Relaxed structures: I4/m Zr5Te4(110) on Fm-3m TiN(100)

4 cells of Zr5Te4(110) on 13 of TiN(100), with [1-13] along [01-2]; the film is strained by +2.3% and −3.7% in the plane and +0.9% along its normal. The learned potential PET-MAD placed the film on the substrate, for up to three pairs of terminations. DFT then relaxed up to 6 Å on each side of the interface, with the rest of the substrate held and the rest of the film rigid, and the same atoms of each slab alone.

The interface (78 N, 32 Te, 78 Ti and 40 Zr atoms), relaxed in r2SCAN+rVV10:
228
Lattice="2.9929 8.9787 0 -11.9716 2.9929 0 0 0 40.32" pbc="T T F"
N -11.97 2.992 7.135
N -8.977 2.993 7.135
N -5.984 2.993 7.135
N -2.991 2.993 7.135
N 0.001 2.993 7.135
N -8.977 5.985 7.135
N -5.984 5.985 7.135
N -2.991 5.985 7.135
N 0.001 5.985 7.135
N -8.977 8.978 7.135
N -5.984 8.978 7.135
N -2.991 8.978 7.135
N 0.001 8.978 7.135
Ti -4.489 1.494 7.317
Ti -1.496 1.494 7.317
Ti -10.475 4.487 7.317
Ti -7.482 4.487 7.317
Ti -4.489 4.487 7.317
Ti -1.496 4.487 7.317
Ti 1.497 4.487 7.317
Ti -7.482 7.48 7.317
Ti -4.489 7.48 7.317
Ti -1.496 7.48 7.317
Ti 1.496 7.48 7.317
Ti -7.482 10.473 7.317
Ti -4.489 10.473 7.317
N -4.49 1.495 9.298
N -1.497 1.495 9.298
Ti -8.981 2.991 9.318
Ti -5.988 2.991 9.318
Ti -2.995 2.991 9.318
Ti -0.002 2.991 9.318
N -10.475 4.488 9.298
N -7.482 4.488 9.298
N -4.49 4.488 9.298
N -1.497 4.488 9.298
N 1.496 4.488 9.298
Ti -8.981 5.984 9.318
Ti -5.988 5.984 9.318
Ti -2.995 5.984 9.318
Ti -0.002 5.984 9.318
N -7.482 7.481 9.298
N -4.49 7.48 9.298
N -1.497 7.481 9.298
N 1.496 7.481 9.298
Ti -8.981 8.977 9.318
Ti -5.988 8.977 9.318
Ti -2.995 8.977 9.318
Ti -0.002 8.977 9.318
Ti 2.991 8.977 9.318
N -7.482 10.473 9.298
N -4.49 10.473 9.298
Ti -4.492 1.496 11.398
Ti -1.499 1.496 11.398
N -8.979 2.992 11.428
N -5.986 2.992 11.428
N -2.993 2.992 11.428
N 0 2.992 11.428
Ti -10.478 4.489 11.398
Ti -7.485 4.489 11.398
Ti -4.492 4.489 11.398
Ti -1.499 4.489 11.398
Ti 1.494 4.489 11.398
N -8.979 5.984 11.428
N -5.986 5.984 11.428
N -2.993 5.985 11.428
N 0 5.984 11.428
Ti -7.485 7.482 11.398
Ti -4.492 7.482 11.398
Ti -1.499 7.482 11.398
Ti 1.494 7.482 11.398
N -8.979 8.977 11.428
N -5.986 8.977 11.428
N -2.993 8.977 11.428
N 0 8.977 11.428
N 2.992 8.977 11.428
Ti -7.485 10.475 11.398
Ti -4.492 10.475 11.398
Ti 0.003 0.011 13.547
N -4.487 1.503 13.495
N -1.496 1.5 13.527
N -10.478 4.495 13.503
N -7.483 4.494 13.494
N -4.486 4.495 13.519
N -1.5 4.494 13.522
N 1.492 4.494 13.496
Ti -8.986 5.987 13.541
N -7.481 7.487 13.496
N -4.491 7.487 13.53
N -1.5 7.487 13.501
N 1.499 7.488 13.491
Ti -8.988 8.973 13.545
Ti -5.979 8.991 13.547
N -7.482 10.48 13.524
N -4.492 10.48 13.499
Ti -8.972 3.007 13.553
Ti -5.993 2.991 13.552
Ti -2.998 2.998 13.557
Ti 0.003 3.009 13.559
Ti -5.989 5.979 13.554
Ti -2.983 5.997 13.559
Ti -0.004 5.991 13.553
Ti -2.988 8.99 13.556
Ti -0.011 8.974 13.552
N 0.002 0.009 15.65
Ti -4.476 1.515 15.596
N -5.98 3.004 15.646
Ti -10.506 4.49 15.621
Ti -7.473 4.512 15.599
Ti 1.486 4.501 15.605
N -8.982 5.998 15.634
N -5.979 5.993 15.641
Ti -7.447 7.504 15.614
Ti -1.509 7.489 15.614
Ti 1.514 7.502 15.596
N -8.979 8.984 15.635
Ti -4.502 10.478 15.611
Ti -1.477 1.507 15.681
N -8.982 3.01 15.651
N -2.987 2.999 15.659
N -0.008 3.01 15.664
Ti -4.449 4.507 15.66
Ti -1.538 4.494 15.663
N -2.999 6.002 15.671
N -0.013 5.997 15.652
Ti -4.517 7.486 15.682
N -5.984 8.992 15.652
N -3.001 8.992 15.66
N 0.003 8.985 15.653
Ti -7.489 10.481 15.672
Ti -5.997 2.993 17.633
Ti -8.939 3.07 17.646
Ti -8.989 6.003 17.623
Ti -0.005 6.015 17.643
N -7.482 7.475 17.642
N 1.493 7.476 17.637
Ti -9.024 8.926 17.647
Ti -2.975 9.044 17.649
N -4.509 1.495 17.682
Ti -2.993 2.918 17.694
Ti 0.039 3.08 17.676
N -10.46 4.524 17.728
N -7.509 4.502 17.727
Ti -6.032 5.922 17.663
Ti -2.986 6.094 17.708
Ti -0.013 8.934 17.655
Ti -5.982 9.044 17.684
N -4.479 10.515 17.741
Ti -8.966 11.961 17.676
N -4.434 4.474 17.806
N -1.53 4.53 17.85
N 1.483 4.513 17.763
N -1.494 7.518 17.774
N -1.448 1.489 17.908
N -4.537 7.521 17.941
N -7.485 10.492 17.92
Zr -0.984 1.435 20.227
Zr -3.097 4.483 20.225
Zr -5.201 7.526 20.221
Zr -7.596 10.469 20.203
Te -3.85 1.689 20.525
Te -6.052 4.768 20.496
Te 1.44 7.612 20.534
Te -8.246 7.686 20.496
Te -10.087 4.192 21.119
Te -0.288 4.159 21.111
Te -2.476 7.218 21.142
Te -4.81 10.228 21.154
Zr -5.615 2.725 22.528
Zr -7.865 5.689 22.538
Zr -10.069 8.649 22.571
Zr -0.338 8.692 22.571
Zr -2.389 2.733 22.923
Zr -4.597 5.733 22.922
Zr -6.854 8.708 22.954
Zr 2.855 8.69 22.958
Zr -8.941 2.718 23.398
Zr 0.791 2.697 23.392
Zr -1.433 5.68 23.39
Zr -3.683 8.691 23.397
Te -4.485 1.202 24.748
Te -6.72 4.189 24.751
Te -8.961 7.16 24.78
Te 0.76 7.163 24.769
Zr -1.627 0.946 25.44
Zr -3.872 3.938 25.44
Zr -6.117 6.931 25.44
Zr -8.361 9.924 25.44
Te -10.666 3.768 25.509
Te -0.939 3.768 25.509
Te -3.184 6.761 25.509
Te -5.428 9.754 25.509
Zr -11.704 2.986 28.144
Zr -1.977 2.986 28.144
Te -4.905 3.155 28.08
Zr -4.222 5.979 28.144
Te -7.15 6.148 28.08
Zr -6.466 8.972 28.144
Te -9.394 9.141 28.08
Te 0.333 9.141 28.08
Te -8.874 2.745 28.881
Te 0.853 2.745 28.881
Te -1.392 5.738 28.881
Te -3.637 8.731 28.881
Zr -4.411 1.205 30.168
Zr -6.655 4.198 30.168
Zr -8.9 7.191 30.168
Zr 0.827 7.191 30.168
Zr -1.239 1.208 30.595
Zr -3.484 4.201 30.595
Zr -5.729 7.194 30.595
Zr -7.973 10.187 30.595
Zr -10.055 4.192 31.133
Zr -0.328 4.192 31.133
Zr -2.572 7.185 31.133
Zr -4.817 10.178 31.133
Te -5.597 2.648 32.42
Te -7.841 5.641 32.42
Te -10.086 8.634 32.42
Te -0.359 8.634 32.42
Zr -2.737 2.429 32.864
Zr -4.982 5.422 32.864
Zr -7.227 8.415 32.864
Zr 2.5 8.415 32.864
Te 0.13 2.219 33.218
Te -2.115 5.212 33.218
Te -4.359 8.205 33.218
Te -6.604 11.198 33.218

The strained slab of I4/m Zr5Te4(110) alone (32 Te and 40 Zr atoms), relaxed in r2SCAN+rVV10:
72
Lattice="2.9929 8.9787 0 -11.9716 2.9929 0 0 0 25.92" pbc="T T F"
Te -3.776 1.779 6.551
Te -6.02 4.772 6.551
Te -8.265 7.765 6.551
Te 1.462 7.765 6.551
Zr -0.889 1.572 6.903
Zr -3.134 4.565 6.903
Zr -5.379 7.558 6.903
Zr -7.623 10.551 6.903
Te -10.006 4.335 7.33
Te -0.279 4.335 7.33
Te -2.524 7.328 7.33
Te -4.769 10.321 7.33
Zr -5.601 2.78 8.649
Zr -7.846 5.773 8.649
Zr 1.881 5.773 8.649
Zr -0.363 8.765 8.649
Zr -2.378 2.803 9.16
Zr -4.623 5.796 9.16
Zr -6.867 8.789 9.16
Zr 2.86 8.789 9.16
Zr -8.899 2.816 9.585
Zr 0.828 2.816 9.585
Zr -1.417 5.809 9.585
Zr -3.661 8.802 9.585
Te -4.474 1.277 10.887
Te -6.719 4.27 10.887
Te -8.964 7.263 10.887
Te 0.763 7.263 10.887
Zr -1.634 1.032 11.614
Zr -3.879 4.025 11.614
Zr -6.124 7.018 11.614
Zr -8.368 10.011 11.614
Te -10.673 3.855 11.683
Te -0.946 3.855 11.683
Te -3.19 6.848 11.683
Te -5.435 9.841 11.683
Zr -11.711 3.072 14.318
Zr -1.984 3.072 14.318
Te -4.912 3.242 14.254
Zr -4.228 6.065 14.318
Te -7.156 6.234 14.254
Zr -6.473 9.058 14.318
Te -9.401 9.227 14.254
Te 0.326 9.227 14.254
Te -8.881 2.832 15.055
Te 0.846 2.832 15.055
Te -1.399 5.824 15.055
Te -3.643 8.817 15.055
Zr -4.417 1.292 16.342
Zr -6.662 4.285 16.342
Zr -8.907 7.278 16.342
Zr 0.82 7.278 16.342
Zr -1.246 1.295 16.769
Zr -3.491 4.288 16.769
Zr -5.735 7.281 16.769
Zr -7.98 10.274 16.769
Zr -10.061 4.279 17.307
Zr -0.335 4.279 17.307
Zr -2.579 7.272 17.307
Zr -4.824 10.265 17.307
Te -5.603 2.735 18.595
Te -7.848 5.728 18.595
Te 1.879 5.728 18.595
Te -0.366 8.721 18.595
Zr -2.744 2.515 19.038
Zr -4.989 5.508 19.038
Zr -7.233 8.501 19.038
Zr 2.494 8.501 19.038
Te 0.123 2.306 19.392
Te -2.121 5.299 19.392
Te -4.366 8.292 19.392
Te -6.611 11.285 19.392
